Relaxed structures from a DFT study of Ge on As's site at the extrinsic stacking fault on (111) in GaAs (F-43m)

They can include metastable forms, forms that only their symmetry keeps from distorting, and reference structures, such as a clean host or a free molecule. Many lattices were held, and may come from another functional. Learned potentials proposed many of the starting structures, and made any amorphous part.

A periodic cell with the fault and a point defect at one site (83 As, 84 Ga and 1 Ge atoms, charge -1), relaxed in r2SCAN:
168
Lattice="12.0318 -6.9465 0 0 13.8931 0 0 0 22.9622" pbc="T T T"
As 10.025 -3.473 2.434
As 0.001 0 2.437
As 4.011 0 2.435
As 8.021 0 2.436
As 12.03 0 2.435
As 2.006 3.472 2.436
As 6.015 3.472 2.436
As 10.027 3.474 2.435
As 4.011 6.945 2.436
As 8.022 6.946 2.435
As 2.006 10.418 2.435
As 6.016 10.417 2.435
Ga 8.022 -4.632 3.258
Ga 2.007 -1.16 3.257
Ga 6.015 -1.16 3.256
Ga 10.026 -1.158 3.259
Ga -0.001 2.317 3.257
Ga 4.011 2.315 3.265
Ga 8.023 2.317 3.257
Ga 2.003 5.788 3.257
Ga 6.018 5.788 3.257
Ga 10.027 5.789 3.259
Ga 0 9.262 3.259
Ga 4.011 9.261 3.259
As 8.022 -4.632 5.712
As 6.016 -1.161 5.707
As 10.028 -1.159 5.712
As -0.001 2.316 5.708
As 4.011 2.314 5.716
As 8.024 2.316 5.708
As 2.004 5.789 5.708
As 6.019 5.789 5.708
As 10.026 5.787 5.713
As 0.001 9.262 5.712
As 4.011 9.262 5.713
As 2.007 12.732 5.708
Ga 10.028 -5.789 6.541
Ga 4.012 -2.315 6.544
Ga 8.022 -2.316 6.541
Ga 2 1.154 6.54
Ga 6.023 1.153 6.539
Ga 10.027 1.157 6.541
Ga 0.002 4.63 6.543
Ga 4.012 4.637 6.54
Ga 8.021 4.629 6.544
Ga 2.006 8.103 6.541
Ga 6.017 8.103 6.541
Ga 0.002 11.578 6.541
As 10.029 -5.79 9.007
As 4.012 -2.31 9.01
As 8.022 -2.316 9.007
As 2.013 1.161 8.994
As 6.009 1.16 8.993
As 10.026 1.156 9.007
As 0.007 4.627 9.009
As 4.011 4.621 8.994
As 8.016 4.627 9.01
As 2.007 8.103 9.007
As 6.016 8.102 9.007
As 0.001 11.578 9.007
Ga 10.031 -1.162 9.827
Ga 2.003 -1.147 9.834
Ga 6.02 -1.147 9.834
Ga 0.009 2.306 9.834
Ga 8.012 2.305 9.834
Ga 2.017 5.785 9.834
Ga 6.004 5.784 9.834
Ga 10.023 5.785 9.827
Ga 0 9.261 9.825
Ga 4.011 9.266 9.827
Ga 8.021 9.26 9.825
Ga 4.011 2.314 9.883
As 8.022 -4.632 12.277
As 12.03 -4.62 12.286
As 6.009 -1.168 12.286
As 10.025 -1.158 12.28
Ge 4.012 2.313 12.277
As 8.025 2.326 12.286
As 1.995 5.784 12.285
As 6.028 5.784 12.286
As 10.03 5.789 12.28
As 0.001 9.261 12.277
As 4.011 9.258 12.28
As 2.015 12.726 12.286
Ga 6.02 -3.475 13.09
Ga 10.025 -3.478 13.091
Ga 0.009 0.004 13.086
Ga 8.013 0.004 13.087
Ga 4.012 0.052 13.078
Ga 2.054 3.445 13.078
Ga 5.97 3.444 13.077
Ga 10.029 3.469 13.091
Ga 0.002 6.949 13.09
Ga 4.011 6.935 13.087
Ga 8.02 6.949 13.091
Ga 2.002 10.418 13.091
As 6.017 -3.473 15.567
As 10.027 -3.474 15.567
As 0.005 0.002 15.566
As 4.011 -0.009 15.566
As 8.018 0.002 15.566
As 1.999 3.477 15.566
As 6.024 3.478 15.566
As 10.027 3.473 15.567
As 0.001 6.946 15.566
As 4.011 6.942 15.566
As 8.022 6.946 15.567
As 2.006 10.419 15.567
Ga 8.022 -4.631 16.384
Ga 2.013 -1.156 16.389
Ga 6.01 -1.155 16.388
Ga 10.024 -1.156 16.381
Ga 0.007 2.32 16.388
Ga 4.012 2.316 16.372
Ga 8.016 2.32 16.388
Ga 2.005 5.782 16.388
Ga 6.019 5.782 16.388
Ga 10.032 5.791 16.381
Ga 0.001 9.261 16.384
Ga 4.012 9.258 16.382
As 8.021 -4.631 18.845
As 12.03 -4.633 18.848
As 6.018 -1.158 18.848
As 10.027 -1.158 18.843
As 4.01 2.316 18.838
As 8.023 2.313 18.847
As 2.006 5.791 18.847
As 6.015 5.791 18.848
As 10.026 5.788 18.843
As 0 9.262 18.845
As 4.01 9.262 18.843
As 2.003 12.734 18.848
Ga 10.026 -5.79 19.664
Ga 4.011 -2.315 19.662
Ga 8.022 -2.316 19.664
Ga 2.008 1.159 19.662
Ga 6.013 1.16 19.662
Ga 10.027 1.157 19.664
Ga 0.001 4.631 19.661
Ga 4.011 4.628 19.662
Ga 8.02 4.63 19.662
Ga 2.006 8.105 19.664
Ga 6.016 8.105 19.664
Ga -0.001 11.578 19.664
As 10.026 -5.79 22.122
As 4.011 -2.316 22.121
As 8.021 -2.316 22.122
As 2.005 1.157 22.121
As 6.016 1.158 22.121
As 10.027 1.157 22.122
As 0 4.631 22.121
As 4.01 4.63 22.121
As 8.021 4.63 22.121
As 2.005 8.104 22.122
As 6.016 8.104 22.122
As 0 11.577 22.122
Ga 6.016 -3.474 22.941
Ga 10.027 -3.473 22.941
Ga 0.001 0 22.943
Ga 4.011 0 22.942
Ga 8.021 0 22.942
Ga 2.006 3.473 22.942
Ga 6.016 3.473 22.942
Ga 10.027 3.473 22.942
Ga 0 6.946 22.942
Ga 4.011 6.946 22.943
Ga 8.022 6.946 22.942
Ga 2.006 10.419 22.942

A periodic cell with the fault and a point defect at one site (83 As, 84 Ga and 1 Ge atoms, charge -1), relaxed in r2SCAN:
168
Lattice="12.0318 -6.9465 0 0 13.8931 0 0 0 22.9622" pbc="T T T"
As 6.015 -3.473 2.44
As 10.023 -3.471 2.43
As 0.003 0 2.437
As 4.01 0 2.436
As 8.019 0 2.44
As 2.007 3.471 2.436
As 6.022 3.476 2.429
As 10.029 3.474 2.44
As 0.001 6.943 2.44
As 4.011 6.943 2.44
As 8.024 6.947 2.44
As 2.006 10.413 2.429
Ga 8.022 -4.629 3.261
Ga 12.026 -4.627 3.259
Ga 6.013 -1.156 3.265
Ga 10.025 -1.159 3.261
Ga 4.02 2.319 3.258
Ga 8.023 2.317 3.261
Ga 2.006 5.783 3.265
Ga 6.019 5.788 3.261
Ga 10.032 5.791 3.265
Ga 0.003 9.26 3.261
Ga 4.01 9.26 3.261
Ga 2.007 12.726 3.258
As 8.024 -4.632 5.713
As 6.011 -1.155 5.718
As 10.028 -1.16 5.713
As 2.006 -1.15 5.698
As 0.009 2.31 5.699
As 4.003 2.31 5.697
As 8.02 2.315 5.713
As 2.006 5.781 5.718
As 6.016 5.787 5.713
As 10.033 5.791 5.718
As 0.001 9.262 5.713
As 4.01 9.262 5.713
Ga 10.037 -5.781 6.544
Ga 8.018 -2.314 6.538
Ga 12.03 -2.329 6.544
Ga 6.007 1.166 6.544
Ga 10.027 1.157 6.536
Ga 4.015 4.617 6.543
Ga 8.026 4.632 6.538
Ga 2.006 8.099 6.538
Ga 6.017 8.104 6.536
Ga 0.013 11.581 6.544
Ga 3.999 11.581 6.544
Ga 2.006 1.156 6.592
As 10.023 -5.776 9.013
As 8.019 -2.315 9.007
As 12.019 -2.321 9.012
Ge 2.007 1.156 9.003
As 6.02 1.17 9.012
As 10.027 1.157 9.004
As 4.024 4.626 9.012
As 8.024 4.632 9.007
As 2.005 8.1 9.007
As 6.016 8.103 9.004
As 0.009 11.567 9.012
As 4.001 11.566 9.012
Ga 6.006 -1.154 9.807
Ga 10.027 -1.156 9.815
Ga 2.005 -1.105 9.803
Ga 0.048 2.286 9.803
Ga 3.963 2.287 9.803
Ga 8.023 2.312 9.815
Ga 12.029 2.313 9.816
Ga 2.005 5.777 9.807
Ga 6.015 5.79 9.815
Ga 10.035 5.793 9.807
Ga 4.013 9.26 9.815
Ga 8.018 9.259 9.816
As 8.022 -4.629 12.275
As 12.02 -4.625 12.272
As 6.011 -1.155 12.269
As 10.024 -1.16 12.274
As 4.022 2.322 12.272
As 8.021 2.318 12.275
As 2.005 5.782 12.27
As 6.019 5.787 12.275
As 10.032 5.791 12.27
As 0.003 9.261 12.275
As 4.008 9.26 12.275
As 2.006 12.721 12.272
Ga 6.014 -3.472 13.09
Ga 10.029 -3.476 13.105
Ga 0.011 0.006 13.088
Ga 4 0.005 13.089
Ga 8.018 0 13.091
Ga 2.005 3.46 13.089
Ga 6.013 3.471 13.104
Ga 10.028 3.475 13.091
Ga 0.001 6.943 13.09
Ga 4.01 6.943 13.091
Ga 8.024 6.947 13.091
Ga 2.005 10.422 13.105
As 6.015 -3.473 15.567
As 10.023 -3.471 15.578
As 0.001 0 15.566
As 4.01 0 15.566
As 8.02 0.001 15.567
As 2.006 3.472 15.566
As 6.02 3.475 15.577
As 10.028 3.473 15.567
As 0 6.945 15.567
As 4.011 6.944 15.567
As 8.023 6.947 15.567
As 2.006 10.415 15.578
Ga 8.019 -4.631 16.391
Ga 2.006 -1.157 16.389
Ga 6.014 -1.157 16.387
Ga 10.025 -1.155 16.391
Ga 0.001 2.315 16.389
Ga 4.011 2.315 16.388
Ga 8.024 2.316 16.391
Ga 2.005 5.786 16.387
Ga 6.018 5.79 16.391
Ga 10.03 5.79 16.387
Ga 0 9.26 16.391
Ga 4.013 9.259 16.391
As 2.006 -1.158 18.847
As 6.016 -1.158 18.844
As 10.027 -1.156 18.849
As 0 2.315 18.847
As 4.011 2.315 18.847
As 8.023 2.315 18.849
As 2.006 5.788 18.844
As 6.016 5.79 18.849
As 10.027 5.789 18.845
As -0.001 9.261 18.849
As 4.012 9.26 18.849
As 8.02 9.261 18.848
Ga 10.027 -5.789 19.666
Ga 4.011 -2.316 19.666
Ga 8.02 -2.314 19.665
Ga 2.006 1.158 19.668
Ga 6.017 1.158 19.666
Ga 10.027 1.158 19.672
Ga 0 4.631 19.666
Ga 4.011 4.631 19.666
Ga 8.023 4.632 19.665
Ga 2.006 8.102 19.665
Ga 6.017 8.104 19.672
Ga 0.001 11.578 19.667
As 10.027 -5.789 22.122
As 4.011 -2.317 22.122
As 8.018 -2.314 22.121
As 2.006 1.157 22.124
As 6.017 1.158 22.122
As 10.027 1.157 22.128
As 0 4.63 22.122
As 4.012 4.63 22.122
As 8.025 4.633 22.121
As 2.006 8.1 22.121
As 6.016 8.103 22.128
As 0.001 11.577 22.122
Ga 6.016 -3.473 22.948
Ga 10.023 -3.471 22.941
Ga 0 0 22.947
Ga 4.012 -0.001 22.946
Ga 8.021 0 22.948
Ga 2.006 3.474 22.947
Ga 6.021 3.475 22.94
Ga 10.029 3.474 22.948
Ga 0.001 6.944 22.948
Ga 4.011 6.944 22.948
Ga 8.024 6.947 22.948
Ga 2.006 10.415 22.941

A periodic cell with the fault and a point defect at one site (83 As, 84 Ga and 1 Ge atoms, charge -1), relaxed in r2SCAN:
168
Lattice="12.0318 -6.9465 0 0 13.8931 0 0 0 22.9622" pbc="T T T"
As 6.019 -3.476 2.438
As 10.027 -3.475 2.436
As 0.001 -0.001 2.435
As 4.011 -0.001 2.436
As 8.022 -0.001 2.43
As 2.006 3.472 2.436
As 6.014 3.471 2.438
As 10.027 3.472 2.436
As 0.001 6.948 2.438
As 4.011 6.945 2.431
As 8.022 6.945 2.436
As 2.006 10.418 2.436
Ga 8.024 -4.633 3.258
Ga 2.006 -1.159 3.256
Ga 6.018 -1.159 3.254
Ga 10.027 -1.158 3.254
Ga 0.001 2.314 3.256
Ga 4.01 2.314 3.258
Ga 8.022 2.313 3.254
Ga 2.007 5.789 3.254
Ga 6.016 5.788 3.254
Ga 10.028 5.788 3.256
Ga 0.001 9.262 3.258
Ga 4.012 9.26 3.254
As 8.023 -4.632 5.712
As 2.007 -1.159 5.712
As 6.019 -1.158 5.709
As 10.026 -1.157 5.709
As 0.001 2.315 5.711
As 4.011 2.314 5.712
As 8.021 2.312 5.709
As 2.008 5.789 5.709
As 6.015 5.789 5.709
As 10.027 5.787 5.711
As 0.001 9.262 5.712
As 4.012 9.259 5.709
Ga 10.028 -5.79 6.541
Ga 4.015 -2.318 6.534
Ga 8.023 -2.317 6.54
Ga 2.006 1.157 6.541
Ga 6.016 1.157 6.54
Ga 10.028 1.158 6.54
Ga 0.001 4.634 6.534
Ga 4.011 4.63 6.54
Ga 8.019 4.628 6.534
Ga 2.006 8.104 6.54
Ga 6.018 8.104 6.54
Ga 0.001 11.577 6.541
As 10.029 -5.79 9.006
As 4.015 -2.319 8.998
As 8.023 -2.317 9.008
As 2.003 1.156 9.006
As 6.014 1.156 9.008
As 10.026 1.16 9.008
As 0 4.636 8.998
As 4.009 4.63 9.008
As 8.016 4.628 8.998
As 2.005 8.106 9.008
As 6.018 8.103 9.008
As 0 11.58 9.006
Ga 8.025 -4.634 9.835
Ga 2.012 -1.162 9.83
Ga 6.016 -1.161 9.831
Ga 10.028 -1.156 9.831
Ga 0 2.324 9.83
Ga 4.006 2.313 9.835
Ga 8.018 2.315 9.831
Ga 2.003 5.79 9.831
Ga 6.015 5.786 9.831
Ga 10.019 5.784 9.83
Ga 0 9.266 9.835
Ga 4.013 9.262 9.831
As 8.027 -4.634 12.285
As 1.997 -1.153 12.267
As 6.014 -1.158 12.281
As 10.027 -1.159 12.281
As 0 2.306 12.267
As 4.004 2.312 12.285
As 8.021 2.317 12.281
As 2.004 5.788 12.281
As 6.017 5.788 12.281
As 10.034 5.794 12.267
As 0 9.269 12.285
As 4.01 9.264 12.281
Ga 6.02 -3.476 13.104
Ga 10.038 -3.477 13.111
Ga 4.001 -0.009 13.111
Ga 8.02 0 13.103
Ga 1.992 3.47 13.111
Ga 6.011 3.471 13.104
Ga 10.023 3.486 13.111
Ga 4.01 6.946 13.103
Ga 8.03 6.937 13.111
Ga -0.001 6.952 13.104
Ga 2.008 10.432 13.111
Ga -0.001 0 13.161
As 6.019 -3.475 15.574
As 10.037 -3.464 15.579
Ge 0 -0.001 15.572
As 4.014 -0.013 15.579
As 8.021 0 15.572
As 1.995 3.483 15.579
As 6.013 3.472 15.574
As 10.013 3.478 15.579
As 4.01 6.947 15.572
As 8.018 6.933 15.579
As 0 6.95 15.573
As 2.018 10.424 15.579
Ga 8.031 -4.636 16.374
Ga 6.018 -1.156 16.383
Ga 10.024 -1.157 16.383
Ga 1.958 -1.13 16.372
Ga 0 2.26 16.372
Ga 4.001 2.31 16.374
Ga 8.022 2.313 16.383
Ga 2.008 5.79 16.383
Ga 6.014 5.791 16.383
Ga 10.075 5.817 16.372
Ga 0 9.274 16.374
Ga 4.01 9.26 16.383
As 8.027 -4.635 18.839
As 2.017 -1.165 18.843
As 6.016 -1.161 18.845
As 10.029 -1.156 18.845
As 0 2.328 18.843
As 4.005 2.312 18.839
As 8.018 2.316 18.845
As 2.003 5.79 18.845
As 6.015 5.785 18.845
As 10.014 5.781 18.843
As 0 9.268 18.839
As 4.013 9.263 18.845
Ga 10.037 -5.795 19.655
Ga 4.008 -2.314 19.669
Ga 8.023 -2.319 19.656
Ga 1.995 1.151 19.655
Ga 6.012 1.157 19.656
Ga 10.028 1.161 19.656
Ga 0 4.628 19.669
Ga 4.009 4.627 19.656
Ga 8.024 4.632 19.669
Ga 2.004 8.107 19.656
Ga 6.02 8.104 19.656
Ga 0 11.59 19.655
As 10.027 -5.79 22.119
As 4.016 -2.32 22.128
As 8.023 -2.318 22.118
As 2.006 1.157 22.119
As 6.014 1.156 22.118
As 10.027 1.159 22.118
As 0 4.636 22.128
As 4.009 4.629 22.118
As 8.016 4.627 22.128
As 2.005 8.105 22.118
As 6.018 8.102 22.118
As 0 11.576 22.119
Ga 6.02 -3.476 22.942
Ga 10.028 -3.476 22.939
Ga 0.001 -0.001 22.938
Ga 4.009 -0.001 22.939
Ga 8.022 -0.001 22.934
Ga 2.005 3.471 22.939
Ga 6.013 3.47 22.942
Ga 10.028 3.474 22.939
Ga 0.001 6.95 22.942
Ga 4.011 6.946 22.934
Ga 8.024 6.945 22.939
Ga 2.005 10.421 22.939

A periodic cell with the fault and a point defect at one site (83 As, 84 Ga and 1 Ge atoms, charge -1), relaxed in r2SCAN:
168
Lattice="12.0318 -6.9465 0 0 13.8931 0 0 0 22.9622" pbc="T T T"
As 6.014 -3.472 2.438
As 10.028 -3.472 2.437
As 0.006 0.004 2.441
As 4.01 0.009 2.426
As 8.015 0.004 2.442
As 2.012 3.47 2.426
As 6.008 3.47 2.425
As 10.025 3.475 2.437
As 0 6.945 2.438
As 4.01 6.941 2.442
As 8.021 6.946 2.437
As 2.006 10.421 2.437
Ga 8.021 -4.63 3.253
Ga 2.017 -1.154 3.263
Ga 6.004 -1.154 3.263
Ga 10.022 -1.154 3.257
Ga 0.009 2.325 3.263
Ga 4.01 2.316 3.312
Ga 8.013 2.325 3.263
Ga 2.002 5.778 3.264
Ga 6.019 5.778 3.263
Ga 10.031 5.792 3.257
Ga 0 9.263 3.253
Ga 4.011 9.258 3.257
As 8.022 -4.631 5.707
As 12.029 -4.642 5.717
As 6.027 -1.155 5.717
As 10.029 -1.159 5.713
Ge 4.011 2.315 5.708
As 8.025 2.305 5.717
As 2.014 5.797 5.718
As 6.008 5.798 5.717
As 10.025 5.788 5.712
As 0.001 9.262 5.707
As 4.011 9.265 5.713
As 1.994 12.738 5.717
Ga 10.025 -5.785 6.523
Ga 4.011 -2.305 6.519
Ga 8.02 -2.319 6.523
Ga 2.054 1.185 6.51
Ga 5.97 1.186 6.509
Ga 10.03 1.161 6.523
Ga 0.009 4.626 6.519
Ga 4.012 4.576 6.509
Ga 8.013 4.627 6.519
Ga 2.002 8.105 6.523
Ga 6.021 8.105 6.523
Ga 0.002 11.574 6.523
As 10.027 -5.789 9
As 4.011 -2.311 8.998
As 8.022 -2.316 9
As 1.999 1.153 8.998
As 6.024 1.153 8.998
As 10.027 1.157 9
As 0.005 4.628 8.998
As 4.012 4.639 8.998
As 8.018 4.628 8.998
As 2.006 8.104 9
As 6.017 8.104 9
As 0.001 11.577 9
Ga 8.022 -4.631 9.817
Ga 2.004 -1.151 9.82
Ga 6.018 -1.151 9.82
Ga 10.032 -1.161 9.814
Ga 0.006 2.31 9.821
Ga 4.011 2.315 9.805
Ga 8.016 2.31 9.82
Ga 2.013 5.785 9.82
Ga 6.01 5.786 9.82
Ga 10.023 5.786 9.814
Ga 0.001 9.261 9.817
Ga 4.011 9.267 9.814
As 8.023 -4.632 12.276
As 6.016 -1.161 12.277
As 10.027 -1.158 12.273
As -0.001 2.317 12.278
As 4.012 2.315 12.269
As 8.024 2.317 12.277
As 2.004 5.789 12.278
As 6.02 5.789 12.278
As 10.028 5.788 12.273
As 0.001 9.261 12.275
As 4.012 9.261 12.273
As 2.007 12.732 12.278
Ga 10.027 -3.473 13.101
Ga 0.002 0 13.096
Ga 4.011 0.002 13.098
Ga 8.021 0 13.096
Ga 2.009 3.471 13.098
Ga 6.014 3.471 13.097
Ga 10.028 3.474 13.1
Ga 0 6.946 13.1
Ga 4.012 6.944 13.096
Ga 8.024 6.946 13.101
Ga 2.007 10.417 13.101
Ga 6.016 10.418 13.1
As 10.026 -3.473 15.573
As 0.002 0 15.568
As 4.012 0 15.571
As 8.021 0 15.568
As 2.006 3.473 15.571
As 6.017 3.473 15.57
As 10.028 3.474 15.572
As -0.001 6.947 15.572
As 4.012 6.945 15.569
As 8.023 6.946 15.573
As 2.007 10.418 15.573
As 6.017 10.418 15.572
Ga 8.022 -4.631 16.396
Ga 2.006 -1.158 16.393
Ga 6.017 -1.158 16.393
Ga 10.025 -1.156 16.393
Ga 0.001 2.315 16.393
Ga 4.012 2.315 16.395
Ga 8.022 2.315 16.392
Ga 2.006 5.789 16.393
Ga 6.017 5.788 16.393
Ga 10.03 5.79 16.393
Ga 0.001 9.262 16.396
Ga 4.012 9.259 16.393
As 2.006 -1.158 18.848
As 6.015 -1.158 18.848
As 10.023 -1.156 18.847
As 0 2.316 18.848
As 4.011 2.316 18.849
As 8.021 2.316 18.847
As 2.005 5.788 18.848
As 6.016 5.788 18.848
As 10.03 5.79 18.847
As 4.011 9.258 18.847
As 8.021 -4.631 18.851
As 0 9.262 18.851
Ga 10.028 -5.788 19.672
Ga 8.02 -2.315 19.672
Ga 12.029 -2.313 19.666
Ga 2.005 1.158 19.672
Ga 6.016 1.158 19.672
Ga 10.025 1.159 19.672
Ga 4.011 4.632 19.672
Ga 8.025 4.633 19.665
Ga 2.005 8.103 19.672
Ga 6.016 8.103 19.672
Ga 0.002 11.578 19.672
Ga 4.011 11.574 19.666
As 10.028 -5.787 22.126
As 8.019 -2.314 22.126
As 12.027 -2.312 22.117
As 2.007 1.16 22.124
As 6.014 1.159 22.124
As 10.024 1.16 22.126
As 4.01 4.629 22.124
As 8.026 4.634 22.116
As 2.005 8.102 22.126
As 6.015 8.102 22.126
As 0.002 11.579 22.126
As 4.01 11.573 22.116
Ga 10.026 -3.47 22.947
Ga 4.011 -0.008 22.947
Ga 12.029 0 22.947
Ga 1.998 3.479 22.947
Ga 6.024 3.479 22.947
Ga 10.027 3.477 22.947
Ga 8.024 6.947 22.947
Ga 2.007 10.418 22.947
Ga 6.014 10.418 22.947
Ga 0.004 0.003 22.951
Ga 8.017 0.003 22.952
Ga 4.01 6.943 22.952

A periodic cell with the fault and a point defect at one site (83 As, 84 Ga and 1 Ge atoms, charge -1), relaxed in r2SCAN:
168
Lattice="12.0318 -6.9465 0 0 13.8931 0 0 0 22.9622" pbc="T T T"
Ga 0 0 0.039
As 6.018 -3.475 2.438
As 10.035 -3.466 2.443
Ge 0.002 -0.001 2.437
As 4.014 -0.011 2.443
As 8.022 -0.001 2.435
As 1.998 3.481 2.443
As 6.015 3.472 2.438
As 10.016 3.476 2.443
As 0.001 6.948 2.438
As 4.011 6.946 2.435
As 8.019 6.935 2.443
As 2.017 10.422 2.443
Ga 8.03 -4.636 3.239
Ga 6.018 -1.155 3.244
Ga 10.024 -1.158 3.244
Ga 1.959 -1.131 3.23
Ga 0.001 2.26 3.23
Ga 4.003 2.311 3.239
Ga 8.023 2.312 3.244
Ga 2.009 5.789 3.244
Ga 6.015 5.791 3.244
Ga 10.075 5.816 3.23
Ga 0.001 9.271 3.239
Ga 4.01 9.259 3.244
As 8.028 -4.635 5.704
As 2.018 -1.165 5.703
As 6.018 -1.161 5.706
As 10.03 -1.157 5.706
As 0.001 2.329 5.703
As 4.007 2.312 5.703
As 8.02 2.316 5.706
As 2.004 5.79 5.706
As 6.017 5.785 5.706
As 10.016 5.781 5.702
As 0.001 9.267 5.703
As 4.015 9.263 5.706
Ga 10.039 -5.796 6.521
Ga 4.01 -2.314 6.536
Ga 8.025 -2.318 6.524
Ga 1.996 1.151 6.521
Ga 6.015 1.157 6.524
Ga 10.029 1.16 6.524
Ga 0.002 4.627 6.536
Ga 4.011 4.629 6.524
Ga 8.026 4.632 6.536
Ga 2.006 8.107 6.524
Ga 6.02 8.103 6.524
Ga 0.002 11.59 6.521
As 10.028 -5.79 8.999
As 4.016 -2.318 9.009
As 8.024 -2.317 9.001
As 2.007 1.157 8.999
As 6.016 1.156 9
As 10.028 1.158 9
As 0.002 4.635 9.009
As 4.011 4.63 9
As 8.019 4.628 9.009
As 2.007 8.105 9
As 6.019 8.103 9.001
As 0.001 11.577 8.999
Ga 8.024 -4.633 9.821
Ga 2.006 -1.158 9.82
Ga 6.02 -1.159 9.823
Ga 10.027 -1.157 9.823
Ga 0.001 2.314 9.821
Ga 4.01 2.314 9.821
Ga 8.021 2.312 9.823
Ga 2.007 5.79 9.823
Ga 6.015 5.787 9.823
Ga 10.028 5.788 9.821
Ga 0.001 9.263 9.821
Ga 4.013 9.259 9.823
As 8.022 -4.632 12.277
As 2.006 -1.158 12.277
As 6.019 -1.157 12.278
As 10.026 -1.158 12.278
As 0.001 2.315 12.277
As 4.012 2.315 12.277
As 8.023 2.313 12.278
As 2.008 5.789 12.278
As 6.016 5.789 12.278
As 10.028 5.788 12.277
As 0.001 9.261 12.277
As 4.012 9.26 12.278
Ga 6.016 -3.473 13.101
Ga 10.028 -3.474 13.103
Ga 0.001 -0.001 13.103
Ga 4.011 -0.001 13.102
Ga 8.022 -0.001 13.108
Ga 2.006 3.473 13.102
Ga 6.018 3.473 13.101
Ga 10.027 3.473 13.102
Ga 0.001 6.944 13.101
Ga 4.012 6.946 13.108
Ga 8.022 6.945 13.103
Ga 2.006 10.419 13.102
As 6.013 -3.471 15.57
As 10.027 -3.474 15.572
As 0.001 0 15.573
As 4.011 0.001 15.572
As 8.022 0 15.577
As 2.006 3.473 15.572
As 6.019 3.475 15.57
As 10.028 3.473 15.572
As 0.001 6.943 15.57
As 4.011 6.947 15.577
As 8.022 6.947 15.572
As 2.005 10.42 15.572
Ga 8.018 -4.629 16.392
Ga 2.006 -1.158 16.398
Ga 6.015 -1.157 16.398
Ga 10.028 -1.159 16.398
Ga 0.001 2.316 16.398
Ga 4.015 2.318 16.392
Ga 8.023 2.317 16.398
Ga 2.006 5.787 16.398
Ga 6.018 5.79 16.398
Ga 10.027 5.789 16.398
Ga 0.001 9.258 16.392
Ga 4.01 9.263 16.398
As 8.016 -4.628 18.843
As 2.003 -1.156 18.849
As 0 2.314 18.849
As 4.015 2.318 18.842
As 10.028 5.79 18.849
As 0 9.257 18.842
As 6.013 -1.157 18.851
As 10.027 -1.16 18.851
As 8.023 2.317 18.851
As 2.005 5.787 18.851
As 6.018 5.79 18.851
As 4.008 9.264 18.851
Ga 10.019 -5.784 19.672
Ga 4.007 -2.313 19.676
Ga 8.019 -2.315 19.672
Ga 2.013 1.162 19.672
Ga 6.017 1.161 19.672
Ga 10.028 1.156 19.672
Ga 0 4.627 19.676
Ga 4.013 4.631 19.672
Ga 8.025 4.633 19.676
Ga 2.004 8.103 19.672
Ga 6.015 8.107 19.672
Ga 0 11.57 19.672
As 10.034 -5.793 22.113
As 4.004 -2.312 22.129
As 8.021 -2.317 22.125
As 1.997 1.153 22.113
As 6.014 1.158 22.125
As 10.027 1.159 22.125
As 0 4.624 22.129
As 4.01 4.63 22.125
As 8.027 4.635 22.129
As 2.004 8.105 22.125
As 6.017 8.105 22.125
As 0 11.587 22.113
Ga 6.011 -3.47 22.944
Ga 8.021 0 22.942
Ga 6.021 3.476 22.944
Ga 0 6.941 22.944
Ga 4.011 6.947 22.942
Ga 10.023 -3.485 22.951
Ga 4.002 0.009 22.951
Ga 2.009 3.462 22.951
Ga 10.038 3.477 22.951
Ga 8.03 6.955 22.951
Ga 1.994 10.423 22.951
